Relaxed point defects in TiGe2O6 (C2/c)

Each is one defect in a periodic cell, named by the atoms that it adds and removes. Nearby atoms may have rearranged, and its site needn't be the most stable one. Unless it was free, the lattice is the bulk crystal's, which may come from another functional.

Ge in place of one O atom (Ge17O47Ti8, charge +4), loosely relaxed in r2SCAN:
72
Lattice="-9.9675 0 0.1298 -1.8167 8.89 5.2481 1.8167 8.89 -5.2481" pbc="T T T"
O -4.749 9.259 -4.816
O -7.394 8.585 -4.498
Ge -5.735 7.856 -4.228
Ge -1.73 7.908 -3.925
Ti 1.045 9.48 -3.88
O -0.195 10.791 -3.789
O -0.033 8.072 -3.296
O -2.668 9.05 -3.001
O -5.589 8.071 -2.457
O -0.59 3.86 -2.193
O -0.523 13.013 -2.156
O -8.13 9.567 -2.038
O -5.6 10.845 -1.975
O -3.219 13.937 -1.919
O -3.208 4.853 -1.845
Ge -6.438 9.266 -1.511
O -2.948 11.363 -1.477
Ge -2.434 9.677 -1.376
O -7.925 7.069 -1.292
Ti 0.395 7.891 -1.29
Ti -4.434 12.397 -1.312
Ge -1.523 4.983 -1.226
Ge -7.455 5.372 -1.207
O -0.847 6.623 -1.223
Ge -1.539 14.078 -1.223
O -3.449 2.204 -1.078
Ti -4.626 3.55 -1.141
O -6.252 2.605 -0.95
O -0.783 9.398 -0.757
O -7.999 16.084 -0.774
Ge -7.457 14.351 -0.741
O -5.823 13.577 -0.58
O -5.816 5.17 -0.515
O -3.582 8.781 -0.394
O -8.628 13.216 -0.109
O -8.625 4.743 -0.008
O -6.332 9.102 0.229
O -1.41 4.518 0.449
O -1.54 13.683 0.474
O -4.135 12.502 0.661
O -4.166 3.88 0.832
O -9.118 8.234 0.792
O -1.872 10.84 1.109
O -6.839 15.075 1.058
Ti -0.431 9.749 1.246
Ge -7.659 2.28 1.347
O -4.029 6.628 1.311
Ge -7.432 8.337 1.347
Ge -3.431 8.302 1.271
Ge -2.457 12.468 1.334
Ge -2.488 3.583 1.45
Ti -5.24 5.374 1.373
O -8.964 10.874 1.407
Ti -5.371 13.899 1.43
O -4.041 15.126 1.436
Ge -8.474 12.553 1.5
Ge -8.234 5.247 1.619
O -6.984 6.572 1.579
O -1.784 8.321 1.945
O -6.884 4.019 1.984
O -6.806 12.64 2.159
O -4.538 9.229 2.254
O -9.551 13.487 2.521
O -9.531 5.233 2.729
O -7.264 8.991 2.963
O -10.106 9.551 3.346
Ti -1.516 8.177 3.9
O -2.688 6.817 3.978
Ge -4.546 9.511 3.974
Ge -8.457 9.806 3.965
O -2.856 9.473 4.584
O -5.402 8.256 4.86

Ge in place of one O atom (Ge17O47Ti8, charge -2), loosely relaxed in r2SCAN:
72
Lattice="-9.9675 0 0.1298 -1.8167 8.89 5.2481 1.8167 8.89 -5.2481" pbc="T T T"
O -4.558 9.041 -4.779
O -7.284 8.158 -4.491
Ge -5.626 7.989 -3.865
Ti -8.447 9.709 -3.921
Ge -1.553 8.065 -3.652
O 0.172 8.355 -3.26
O -2.581 9.255 -2.819
O -0.479 12.836 -2.409
O -0.614 4.345 -2.292
O -5.498 8.271 -2.154
O -3.351 5.104 -1.978
O -3.135 13.936 -1.924
O -1.237 7.107 -1.645
Ge -8.577 10.524 -1.52
O -3.294 2.444 -1.389
Ge -1.686 5.43 -1.409
Ti -4.65 3.604 -1.259
Ti -4.442 12.393 -1.294
Ge -1.461 13.81 -1.325
Ge -7.481 14.092 -1.266
O -0.763 15.432 -1.278
Ge -6.48 9.478 -1.224
Ge -2.521 9.777 -1.151
O -5.32 10.896 -1.24
O -2.751 11.517 -1.181
Ge -7.506 5.396 -1.127
O -8.077 7.04 -1.08
Ti -9.513 8.201 -1.082
O -6.127 2.52 -1.039
O -5.845 13.727 -0.662
O -5.849 5.173 -0.535
O -0.937 9.468 -0.414
O -8.578 4.391 -0.178
O -3.641 8.859 -0.178
O -8.675 13.357 -0.199
O -1.555 4.96 0.285
O -6.234 8.832 0.438
O -1.38 13.373 0.372
O -1.848 2.044 0.724
O -4.153 3.91 0.667
O -4.177 12.696 0.733
O -9.137 8.365 0.955
O -8.751 1.922 1.058
Ge -2.443 3.662 1.108
O -6.946 15.212 1.17
O -4.143 15.384 1.24
O -4.118 6.622 1.324
Ti -5.457 14.147 1.312
Ge -8.323 3.586 1.357
Ti -5.441 5.411 1.429
Ge -2.533 12.493 1.369
Ge -8.54 12.734 1.432
Ge -7.448 8.139 1.483
Ge -3.531 8.285 1.47
Ti -0.521 9.788 1.486
O -9.268 11.136 1.501
O -2.077 10.824 1.602
O -6.957 6.441 1.661
O -6.683 3.808 2.024
O -1.818 8.241 2.014
O -6.859 12.7 2.022
O -9.465 4.38 2.438
O -9.455 13.839 2.437
O -4.534 9.151 2.575
O -7.272 8.914 3.047
O -10.052 9.478 3.501
O -9.743 6.882 3.789
Ti -1.375 7.868 3.896
Ge -8.402 9.71 4.117
Ge -4.323 9.774 4.245
O -2.613 9.308 4.492
O -5.334 8.694 5.179

Ge in place of one O atom (Ge17O47Ti8, charge +3, atomic moments summing to 0.9 μB), loosely relaxed in r2SCAN:
72
Lattice="-9.9675 0 0.1298 -1.8167 8.89 5.2481 1.8167 8.89 -5.2481" pbc="T T T"
O -4.747 9.231 -4.813
O -7.4 8.569 -4.492
Ge -5.739 7.837 -4.224
Ge -1.736 7.902 -3.93
Ti 1.047 9.476 -3.887
O -0.163 10.811 -3.784
O -0.038 8.074 -3.309
O -2.663 9.051 -3.012
O -5.613 8.016 -2.448
O -0.566 3.903 -2.176
O -0.503 13.06 -2.164
O -8.166 9.51 -2.012
O -5.643 10.792 -1.996
O -3.205 14.017 -1.934
O -3.215 4.86 -1.821
Ge -6.451 9.227 -1.515
O -2.875 11.403 -1.525
Ge -2.432 9.725 -1.401
O -7.95 7.034 -1.295
Ti 0.402 7.912 -1.301
Ti -4.427 12.435 -1.305
Ge -1.527 5.012 -1.222
Ge -7.468 5.341 -1.205
O -0.862 6.654 -1.223
Ge -1.554 14.097 -1.232
O -3.443 2.196 -1.084
Ti -4.624 3.549 -1.139
O -6.239 2.593 -0.96
O -0.788 9.41 -0.755
O -7.999 16.081 -0.785
Ge -7.455 14.35 -0.727
O -5.822 13.613 -0.557
O -5.824 5.155 -0.53
O -3.57 8.818 -0.408
O -8.627 13.201 -0.11
O -8.645 4.736 -0.008
O -6.335 9.065 0.228
O -1.409 4.538 0.452
O -1.548 13.698 0.468
O -4.151 3.871 0.82
O -9.122 8.232 0.788
O -4.161 12.495 0.767
O -1.842 10.88 1.149
O -6.877 15.057 1.072
Ge -3.427 8.303 1.244
Ti -0.435 9.759 1.237
O -4.009 6.631 1.261
Ge -7.704 2.28 1.41
Ti -5.225 5.37 1.368
Ge -7.442 8.322 1.352
O -8.944 10.859 1.395
Ge -2.471 12.5 1.35
Ti -5.365 13.879 1.433
Ge -2.481 3.599 1.455
Ge -8.468 12.541 1.499
O -4.042 15.13 1.454
Ge -8.228 5.228 1.62
O -6.995 6.563 1.578
O -1.784 8.332 1.936
O -6.886 4.002 1.951
O -4.529 9.224 2.243
O -6.808 12.627 2.164
O -9.56 13.459 2.519
O -9.523 5.214 2.737
O -7.27 8.978 2.968
O -10.1 9.554 3.345
Ti -1.508 8.184 3.892
O -2.67 6.829 3.977
Ge -4.542 9.507 3.963
Ge -8.455 9.797 3.98
O -2.851 9.479 4.577
O -5.387 8.246 4.851

Ge in place of one O atom (Ge17O47Ti8, charge -1, atomic moments summing to 0.9 μB), loosely relaxed in r2SCAN:
72
Lattice="-9.9675 0 0.1298 -1.8167 8.89 5.2481 1.8167 8.89 -5.2481" pbc="T T T"
O -4.624 9.155 -4.764
O -7.313 8.139 -4.561
Ti 1.348 9.547 -4.06
Ge -5.683 8.079 -3.855
Ge -1.649 8.249 -3.849
O -7.101 10.68 -3.56
O 0.061 8.242 -3.302
O -2.579 9.374 -2.87
O -0.516 12.867 -2.375
O -0.542 4.541 -2.26
O -5.606 8.379 -2.152
O -3.367 5.214 -1.953
O -3.17 13.97 -1.941
Ge -8.622 10.632 -1.501
O -3.056 2.67 -1.421
Ge -1.486 13.92 -1.359
Ti -4.603 3.638 -1.305
Ge -1.719 5.453 -1.32
O -1.311 7.153 -1.348
O -5.881 2.354 -1.227
Ti 0.383 7.998 -1.247
Ge -2.453 9.824 -1.181
Ti -4.427 12.403 -1.185
Ge -7.464 14.146 -1.225
Ge -7.631 5.078 -1.091
O -8.308 6.695 -1.149
Ge -6.492 9.52 -1.071
O -2.746 11.554 -1.135
O -5.341 10.934 -0.993
O -5.93 5.042 -0.566
O -5.827 13.797 -0.616
O -0.804 9.596 -0.545
O -3.572 8.864 -0.249
O -8.534 3.905 -0.135
O -8.663 13.466 -0.13
O -1.56 4.906 0.341
O -1.383 13.595 0.353
O -6.215 8.658 0.478
O -4.184 3.903 0.669
O -1.909 2.007 0.821
O -9.116 8.302 0.822
O -4.106 12.814 0.801
Ge -2.484 3.635 1.15
O -6.92 15.321 1.207
O -4.228 6.655 1.301
O -8.969 10.956 1.254
Ti -5.447 14.256 1.333
O -4.134 15.521 1.26
Ti -5.464 5.335 1.414
Ge -7.484 7.949 1.45
Ge -3.551 8.29 1.403
Ge -8.465 12.636 1.398
Ge -2.44 12.676 1.407
Ti -10.433 9.838 1.532
Ge -8.35 3.456 1.55
O -7.088 6.231 1.552
O -1.835 11.037 1.583
O -1.821 8.334 1.936
O -6.794 12.775 1.997
O -6.684 3.69 2.122
O -4.464 9.338 2.447
O -9.473 4.438 2.48
O -9.569 13.402 2.51
O -7.29 8.562 3.08
O -9.983 9.516 3.413
O -2.612 6.657 3.837
O -9.743 6.923 3.757
Ti -1.344 7.923 3.808
Ge -8.317 9.596 4.04
Ge -4.262 9.924 4.119
O -2.585 9.407 4.472
O -5.372 8.877 5.009
